Relaxed structures: amorphous Hf70Sr19Zr11 oxide

A learned potential made each cell by melting and quenching, and DFT then relaxed it at 0 K.

A cell of the glass, with its volume free (Hf25O65Sr7Zr4), relaxed in r2SCAN+rVV10:
101
Lattice="11.1077 0 0 0 11.1077 0 0 0 11.1077" pbc="T T T"
O 1.908 0.032 0.115
O 4.641 3.651 0.29
Hf 1.5 6.292 0.277
Zr 10.644 3.735 0.363
O 3.516 6.545 0.419
O 9.705 1.901 0.562
Hf 6.644 0.977 0.868
O 10.744 10.292 0.936
O 8.288 8.7 0.991
O 1.025 7.905 1.134
O 3.604 9.355 1.335
O 4.727 0.844 1.36
O 1.114 4.646 1.42
Sr 2.579 2.309 1.479
Hf 1.593 9.776 1.625
Sr 8.425 6.257 1.74
Hf 4.799 7.616 1.729
O 6.986 2.734 2.002
Hf 5.495 4.064 2.008
O 6.051 5.934 1.993
O 8.003 0.234 2.125
O 9.49 4.084 2.112
Hf 9.375 9.804 2.323
Hf 9.065 2.101 2.635
O 0.013 2.208 2.859
O 2.219 0.172 2.95
O 5.974 8.744 2.982
O 3.689 6.855 3.168
O 0.266 9.415 3.201
O 4.121 3.523 3.291
O 9.825 0.235 3.766
Sr 0.388 4.457 3.833
O 9.021 8.468 3.766
Sr 4.608 10.89 3.765
Hf 0.775 0.815 4.182
O 8.119 2.03 4.435
O 7.67 6.132 4.396
Hf 7.153 8.097 4.438
O 1.865 2.368 4.764
Hf 0.111 8.566 5.021
O 10.612 6.593 5.083
Hf 3.544 6.651 5.076
O 2.303 5.087 5.229
O 1.991 7.868 5.184
Hf 3.465 3.405 5.297
O 7.107 10.159 5.297
Hf 8.671 0.392 5.451
O 4.834 1.841 5.506
O 1.157 10.385 5.526
O 5.444 7.759 5.658
O 4.942 4.994 5.751
O 9.497 4.037 5.945
Sr 6.822 3.282 5.954
Hf 8.934 5.955 5.963
O 10.62 1.268 6.069
O 9.725 9.876 6.219
O 4.429 10.355 6.218
O 7.936 7.821 6.49
Hf 6.118 9.419 6.998
Hf 5.671 6.248 7.217
O 0.326 8.539 7.213
Sr 2.711 9.096 7.23
Hf 4.276 1.098 7.318
O 8.335 1.406 7.275
O 3.252 2.912 7.348
Sr 1.196 5.998 7.339
O 3.61 6.866 7.296
Hf 0.229 10.857 7.292
Zr 10.131 2.862 7.464
O 7.452 5.235 7.504
O 2.179 0.441 7.688
O 0.796 3.619 7.737
O 9.879 6.423 7.764
Hf 9.428 8.51 7.904
O 5.908 2.432 8.11
O 5.615 10.987 8.209
O 7.745 9.827 8.315
O 5.744 7.968 8.369
O 11.087 1.313 8.715
Hf 1.904 2.227 8.801
Hf 7.226 0.805 8.868
O 4.957 5.403 8.942
O 10.417 10.001 8.982
O 9.521 3.618 9.25
Zr 8.786 5.534 9.351
O 2.021 6.611 9.495
O 3.699 1.37 9.564
Hf 4.03 7.199 9.63
O 8.513 7.606 9.555
O 3.535 9.174 9.559
Hf 5.771 3.733 9.758
O 6.927 2.134 10.388
Hf 7.269 8.961 10.401
O 8.402 11.086 10.427
Zr 10.384 0.337 10.489
O 7.251 4.899 10.459
O 1.175 2.839 10.582
O 5.991 10.593 10.669
Hf 3.872 10.75 10.747
O 10.327 5.667 10.819
O 5.706 7.831 10.957

A cell of the glass, with its volume free (Hf25O65Sr7Zr4), relaxed in r2SCAN+rVV10:
101
Lattice="11.1042 0 0 0 11.1042 0 0 0 11.1042" pbc="T T T"
O 9.918 1.327 0.234
Hf 9.584 3.369 0.248
O 2.419 4.653 0.341
O 5.322 9.286 0.311
Hf 0.861 1.143 0.547
Hf 9.254 7.147 0.83
Hf 5.65 0.078 1.077
O 0.232 7.233 1.107
Zr 4.125 8.004 1.146
O 0.369 3.071 1.331
Hf 4.004 3.5 1.277
O 7.387 6.507 1.32
O 2.617 1.965 1.372
O 9.998 5.052 1.394
O 5.322 2.024 1.548
O 2.522 9.254 1.471
Hf 1.102 5.467 1.591
O 9.526 9.246 1.621
Hf 0.495 9.16 1.655
O 5.795 4.445 2.03
O 8.678 2.783 2.14
O 0.864 0.108 2.318
O 2.599 6.681 2.284
O 7.059 0.483 2.619
O 5.211 7.419 2.745
O 4.49 10.489 2.658
Hf 6.716 2.552 2.912
O 3.065 4.107 2.947
Hf 1.561 2.732 3.118
Hf 9.579 4.164 3.343
Hf 6.731 5.925 3.299
Sr 9.38 0.175 3.449
O 0.543 4.777 3.419
O 8.993 6.247 3.385
Hf 2.634 10.401 3.394
O 0.821 9.058 3.649
O 7.606 4.185 3.947
O 10.803 2.177 4.022
Hf 3.635 6.716 3.989
O 2.46 1.228 4.084
Sr 6.272 9.537 4.136
O 3.531 8.679 4.522
O 5.122 5.549 4.632
O 5.84 2.261 4.673
O 7.106 7.228 4.862
O 9.332 8.904 5.133
O 1.717 3.277 5.212
Hf 9.065 6.907 5.305
O 7.9 0.087 5.449
O 9.817 4.601 5.411
O 0.023 6.941 5.402
Hf 0.739 4.995 5.545
O 2.533 5.988 5.508
O 1.897 10.498 5.466
Hf 0.271 8.988 5.601
Hf 0.886 1.315 5.662
Sr 4.032 3.59 5.788
O 5.096 10.686 5.917
O 10.649 10.894 6.225
Zr 6.392 1.148 6.329
Hf 3.498 9.656 6.476
O 10.74 2.582 6.888
Sr 6.097 6.395 6.977
O 1.703 8.511 7.008
Hf 8.722 10.161 7.095
O 7.617 2.891 7.235
O 8.653 5.918 7.176
O 1.997 1.607 7.294
O 4.272 7.97 7.254
Zr 9.224 3.883 7.365
Hf 2.606 6.759 7.485
O 4.918 1.971 7.642
O 1.044 4.919 7.55
O 10.14 8.485 7.619
O 7.515 8.561 7.573
O 4.06 5.333 7.811
O 7.129 0.128 7.944
O 3.341 10.495 8.304
Hf 0.933 2.993 8.448
Sr 0.798 10.089 8.717
Zr 8.818 7.354 8.751
Hf 3.497 1.327 8.885
O 9.538 10.762 8.913
O 2.806 3.332 9.125
Sr 5.781 9.503 9.067
O 10.217 3.462 9.323
O 6.904 6.393 9.333
O 2.35 6.765 9.419
Sr 6.703 2.039 9.521
O 1.416 1.308 9.739
Hf 3.504 5.148 9.764
O 9.595 6.211 10.222
O 4.7 0.784 10.377
O 8.589 8.537 10.459
O 5.024 3.966 10.556
O 7.762 3.839 10.766
Hf 9.162 10.493 10.818
O 7.317 0.089 10.971
Hf 6.484 5.401 10.974
O 4.62 6.46 11.037
O 0.255 10.26 11.043

A cell of the glass, with its volume free (Hf25O64Sr6Zr4), relaxed in r2SCAN+rVV10:
99
Lattice="11.0209 0 0 0 11.0209 0 0 0 11.0209" pbc="T T T"
O 6.384 10.621 0.091
O 1.848 0.184 0.21
O 8.29 3.29 0.428
Hf 8.327 7.505 0.476
O 3.04 3.103 0.642
O 1.258 8.589 0.641
Hf 7.156 1.586 0.736
Hf 4.879 3.904 0.658
O 9.294 9.211 0.674
O 9.187 0.909 0.86
O 2.142 5.613 0.989
Hf 0.519 6.82 0.951
O 4.005 8.733 1.373
O 4.117 0.338 1.494
Hf 9.927 2.83 1.59
O 5.463 5.492 1.659
Zr 2.351 9.961 1.75
Hf 5.547 9.886 1.869
O 6.232 3.04 2.032
O 10.87 4.69 2.036
O 8.082 6.334 2.14
O 7.27 8.762 2.118
O 0.793 2.17 2.245
Zr 1.841 3.921 2.187
Hf 8.93 10.446 2.26
O 7.047 0.378 2.447
O 0.114 10.323 2.598
O 10.659 7.21 2.71
Hf 6.877 4.88 2.944
Sr 3.734 6.737 2.882
O 3.586 3.783 3.225
O 8.791 3.858 3.248
O 9.574 1.347 3.29
Sr 4.72 1.635 3.546
O 2.111 8.591 3.465
O 2.468 0.239 3.631
O 1.518 5.163 3.926
Hf 10.485 5.482 3.942
O 6.039 6.685 3.877
Hf 7.797 7.685 3.875
O 4.866 9.836 3.886
Hf 0.579 1.002 3.952
Hf 0.134 8.684 4.034
O 9.121 9.279 3.999
O 8.73 6.163 4.748
O 1.387 2.645 4.846
Zr 8.748 2.552 4.818
O 6.315 4.389 4.849
O 6.933 1.726 4.96
Zr 3.028 9.78 5.019
Hf 2.86 4.197 5.206
O 3.835 5.937 5.347
O 0.152 7.123 5.323
O 0.652 10.228 5.292
O 10.279 4.153 5.581
O 10.263 1.406 5.671
O 6.984 8.164 5.732
Sr 6.482 10.521 5.801
O 4.122 2.583 5.853
Hf 5.702 6.253 5.914
Hf 6.148 3.033 6.433
O 2.426 8.439 6.385
O 4.085 10.647 6.471
O 8.158 3.279 6.711
Hf 0.461 2.786 6.822
O 1.588 1.034 7.023
O 1.985 4.056 7.003
O 9.026 9.736 6.999
O 7.474 6.138 7.109
Hf 10.662 10.855 7.064
Hf 9.193 5.132 7.157
Hf 0.737 7.691 7.33
O 5.454 4.635 7.353
Hf 3.53 1.332 7.458
O 5.721 1.481 7.632
Hf 7.876 8.152 7.632
O 9.761 7.056 7.691
O 5.407 7.195 7.791
O 10.561 4.035 8.225
O 0.519 9.487 8.231
O 6.655 9.711 8.178
O 10.317 1.393 8.34
Sr 3.653 8.629 8.522
O 1.783 6.844 8.674
Hf 6.331 5.682 8.892
O 8.099 4.567 8.977
O 2.941 2.349 9.073
O 4.121 0.032 9.211
Hf 6.215 0.268 9.213
Hf 9.259 2.921 9.519
Sr 2.045 4.577 9.453
O 7.805 1.43 9.651
O 7.399 7.351 9.7
O 4.886 4.975 10.041
Sr 10.803 10.564 10.405
Hf 3.398 1.269 10.714
O 5.41 2.101 10.719
O 10.794 3.002 10.794
O 9.952 6.601 10.884

A cell of the glass, with its volume free (Hf25O65Sr7Zr4), relaxed in r2SCAN+rVV10:
101
Lattice="11.0811 0 0 0 11.0811 0 0 0 11.0811" pbc="T T T"
Hf 8.638 5.881 0.045
Hf 0.413 4.284 0.145
O 10.63 6.38 0.146
O 3.263 8.11 0.09
O 4.101 2.38 0.536
O 6.66 2.668 0.56
O 8.144 7.807 0.605
Hf 2.839 9.935 0.697
O 7.184 10.855 0.848
Hf 5.417 0.767 0.897
O 9.761 10.389 0.87
O 2.278 5.277 0.956
O 1.595 2.747 1.107
Zr 4.003 6.56 1.172
O 4.959 4.577 1.565
O 7.864 5.182 1.742
O 1.531 9.267 2.04
Hf 3.078 3.641 2.064
O 10.803 4.485 2.056
O 4.015 10.912 2.057
O 5.137 7.842 2.234
Hf 8.739 0.387 2.332
Sr 0.578 6.928 2.379
O 8.525 2.383 2.478
Hf 6.37 3.246 2.588
O 6.196 1.159 2.779
Sr 7.567 7.595 2.949
Hf 9.193 4.321 3.191
O 4.415 2.702 3.303
O 3.125 6.428 3.251
O 10.597 0.549 3.355
O 8.045 10.103 3.561
Hf 0.939 10.065 3.745
O 2.181 0.743 3.774
O 1.937 3.835 3.786
O 9.433 6.22 3.909
Hf 4.375 0.753 4.029
Zr 0.656 2.181 4.109
O 7.285 4.057 4.087
Hf 4.341 8.13 4.072
O 10.738 8.573 4.12
O 5.213 9.961 4.36
O 2.566 9.032 4.575
O 10.137 3.307 4.692
O 6.07 7.349 4.819
Hf 2.613 5.344 4.992
O 4.44 4.629 5.21
Hf 7.038 10.402 5.303
O 1.044 6.616 5.409
O 6.191 1.083 5.486
Hf 10.157 7.124 5.531
O 3.699 1.066 5.92
Sr 8.073 2.552 5.85
O 3.656 7.117 5.87
O 0.836 10.154 5.939
O 0.901 1.829 6.014
O 8.751 0.202 6.224
Hf 5.539 5.974 6.179
O 8.794 8.6 6.228
Hf 2 8.32 6.496
O 6.73 4.415 6.742
O 9.606 5.583 6.772
O 2.201 4.425 6.859
Zr 2.139 0.446 6.958
Sr 4.601 3.02 7.042
O 6.376 9.55 6.994
Zr 10.17 10.178 7.01
O 11.073 8.159 7.324
Sr 11.062 3.493 7.509
O 3.078 9.709 7.471
O 6.762 6.806 7.688
O 4.48 5.645 7.871
Hf 8.07 5.19 7.989
Hf 7.726 8.468 7.976
O 8.73 3.252 8.179
Sr 5.248 0.112 8.337
O 0.27 0.21 8.259
O 2.131 7.244 8.374
O 3.053 1.35 8.495
Hf 2.677 5.279 8.551
O 9.248 9.63 8.954
O 9.025 6.843 9.121
Sr 4.511 7.958 9.058
O 6.102 2.431 9.195
O 0.745 5.296 9.326
Hf 0.079 7.271 9.273
O 3.499 3.736 9.591
O 6.656 9.19 9.564
O 0.773 2.765 9.788
O 7.231 4.82 9.927
Hf 8.115 2.636 10.005
O 9.09 0.952 10.094
O 0.45 8.954 10.206
Hf 10.86 10.853 10.184
Hf 2.489 1.98 10.31
Hf 5.325 3.98 10.533
O 4.787 5.972 10.5
O 4.355 10.823 10.575
O 9.506 3.959 10.776
Hf 8.165 9.562 10.832
O 1.593 0.229 10.944

A cell of the glass, with its volume free (Hf25O65Sr7Zr4), relaxed in r2SCAN+rVV10:
101
Lattice="11.1075 0 0 0 11.1075 0 0 0 11.1075" pbc="T T T"
O 4.139 10.166 0.067
O 7.256 1.215 0.155
O 5.574 4.213 0.229
O 4.716 1.479 0.419
O 1.819 7.449 0.693
O 9.848 11.068 0.678
O 10.591 2.639 0.891
Hf 10.322 4.653 0.948
O 1.282 5.013 0.936
O 4.659 6.426 1.029
Hf 3.736 8.251 0.95
O 8.324 4.506 1.099
Hf 5.865 10.849 1.129
Zr 6.667 5.714 1.277
O 7.876 7.557 1.433
Sr 3.486 3.312 1.539
O 1.581 9.984 1.733
Hf 0.308 0.534 1.762
O 5.379 9.015 1.999
Sr 8.136 2.319 2.115
O 1.788 1.671 2.534
O 7.665 10.368 2.48
Hf 1.618 6.143 2.596
O 5.344 0.599 2.828
O 10.918 4.876 2.971
O 6.152 3.39 3.139
O 0.31 7.577 3.149
O 3.057 7.883 3.071
Hf 6.981 8.466 3.092
O 3.01 4.854 3.197
O 6.772 6.331 3.247
O 10.039 1.614 3.404
O 10.961 10.494 3.484
Hf 1.373 9.186 3.561
Hf 9.034 10.739 4.006
O 8.621 4.164 4.106
Sr 9.54 6.577 4.204
Hf 5.701 1.756 4.346
Hf 2.218 1.384 4.408
O 3.803 2.524 4.354
Hf 10.374 3.27 4.431
O 8.537 8.836 4.452
O 7.542 0.886 4.627
Hf 6.708 4.767 4.565
O 2.668 10.474 4.678
O 1.281 3.222 4.85
O 2.089 6.336 4.887
Hf 3.985 7.448 4.888
O 5.822 8.184 4.861
Hf 2.945 4.4 5.198
O 4.747 5.587 5.265
O 6.379 3.241 5.801
O 0.771 8.779 5.755
O 7.702 5.841 5.989
O 1.222 0.829 6.102
O 9.37 11.006 6.133
O 5.509 0.881 6.314
O 9.923 2.775 6.31
O 10.518 6.326 6.413
O 3.206 8.302 6.521
Hf 7.346 0.04 6.624
Hf 1.231 6.91 6.698
O 3.592 3.077 6.785
Hf 1.997 10.126 6.754
O 2.056 5.095 7.045
Zr 6.791 7.28 6.978
O 7.003 9.29 7.093
Hf 10.733 1.166 7.3
Sr 9.791 8.759 7.266
Hf 5.47 2.683 7.463
Sr 9.091 4.68 7.842
O 0.357 10.406 7.921
O 5.338 6.8 8.136
O 0.979 2.507 8.189
Hf 2.651 3.772 8.437
O 8.217 7.148 8.436
O 7.646 0.503 8.452
O 2.956 10.602 8.559
O 7.079 3.196 8.683
O 0.884 7.49 8.661
Sr 5.081 9.388 8.845
O 4.683 4.039 8.887
O 4.91 1.407 9.008
O 10.035 1.293 9.274
O 2.744 5.416 9.673
O 9.471 9.276 9.692
Hf 4.783 5.94 9.926
O 10.994 4.401 9.972
O 3.951 7.783 10.129
Zr 3.299 0.724 10.199
Hf 0.397 2.37 10.165
O 2.514 2.712 10.246
Hf 8.58 11.041 10.2
Hf 6.053 2.586 10.302
Zr 1.053 6.269 10.308
Sr 0.7 9.52 10.266
O 6.76 6.455 10.472
Hf 8.361 7.758 10.503
O 7.084 9.645 10.707
O 1.298 0.656 10.934
O 10.078 6.609 11.019

A cell of the glass, with its volume free (Hf25O65Sr7Zr4), relaxed in r2SCAN+rVV10:
101
Lattice="11.236 0 0 0 11.236 0 0 0 11.236" pbc="T T T"
O 0.028 2.935 0.032
Hf 7.501 0.685 0.574
Hf 10.202 9.849 0.594
O 10.571 7.89 0.662
O 1.168 9.734 0.679
O 1.958 7.11 0.786
O 8.192 9.979 0.895
O 10.015 0.706 1.038
O 5.822 8.3 1.053
O 2.716 1.338 1.169
O 2.372 3.915 1.348
Hf 3.524 5.552 1.282
Hf 9.465 3.265 1.353
O 5.179 4.579 1.501
O 8.119 4.793 1.481
Hf 9.391 6.42 1.616
Sr 3.882 10.475 1.602
O 10.705 4.871 1.776
O 7.782 2.15 2.038
O 6.359 0.048 2.301
Hf 0.899 8.248 2.255
Hf 6.997 9.245 2.488
O 8.047 7.5 2.627
O 10.738 9.807 2.621
Hf 2.463 2.459 2.865
O 10.475 2.652 2.978
Hf 10.796 0.618 3.101
O 3.7 6.332 3.142
O 10.945 6.917 3.128
Sr 6.431 5.651 3.21
O 2.474 8.909 3.23
Hf 6.237 1.899 3.363
O 4.311 2.434 3.544
O 1.413 0.915 3.554
O 5.289 9.119 3.63
Hf 10.993 4.6 3.912
O 1.647 3.942 3.976
O 8.941 5.21 4.077
O 7.753 9.567 4.347
Hf 3.796 7.983 4.424
O 6.744 3.549 4.635
O 9.772 0.518 4.711
O 6.19 0.761 4.906
Sr 9.37 7.768 4.937
Sr 3.458 4.597 5.393
O 5.24 6.677 5.358
O 11.23 5.825 5.487
Zr 6.228 10.09 5.536
O 10.198 3.326 5.553
Hf 8.379 4.219 5.698
O 4.3 9.446 5.898
O 2.494 7.697 6.089
Hf 9.991 1.427 6.429
Sr 5.496 2.309 6.585
O 11.069 8.416 6.645
O 3.073 2.334 6.707
O 8.076 2.401 6.739
O 7.979 6.001 6.688
O 6.939 8.659 6.916
O 0.477 0.377 7.039
Zr 0.796 6.582 7.05
Hf 6.103 6.727 7.156
O 2.267 5.192 7.279
O 9.191 10.884 7.284
O 6.352 11.223 7.448
Hf 3.24 8.941 7.511
O 5.079 5.029 7.697
Zr 2.3 1.066 7.898
Hf 10.846 9.857 7.931
O 3.744 10.883 7.998
O 4.487 7.606 8.293
O 10.015 2.092 8.449
O 10.7 5.935 8.418
Zr 7.722 9.939 8.416
O 1.555 9.543 8.632
O 9.242 8.54 8.72
Hf 8.029 2.506 8.789
O 8.11 4.451 8.822
Hf 3.457 5.606 8.807
O 6.057 2.318 8.935
Hf 8.845 6.411 8.911
O 1.948 7.036 9.103
Hf 5.238 0.496 9.298
O 6.832 6.98 9.276
O 1.104 1.417 9.574
O 3.548 1.629 9.589
O 8.047 0.422 9.747
O 6.103 9.791 9.654
O 2.611 4.308 10.034
O 10.598 10.536 9.965
Hf 10.462 1.361 10.231
Hf 5.424 8.042 10.395
Hf 1.909 8.573 10.481
Sr 0.416 5.389 10.643
O 3.704 9.197 10.585
O 4.396 6.245 10.693
O 8.592 2.523 10.85
Sr 6.554 4.642 10.803
O 9.177 6.117 10.8
Hf 2.228 2.507 10.886
O 5.63 0.756 11.232
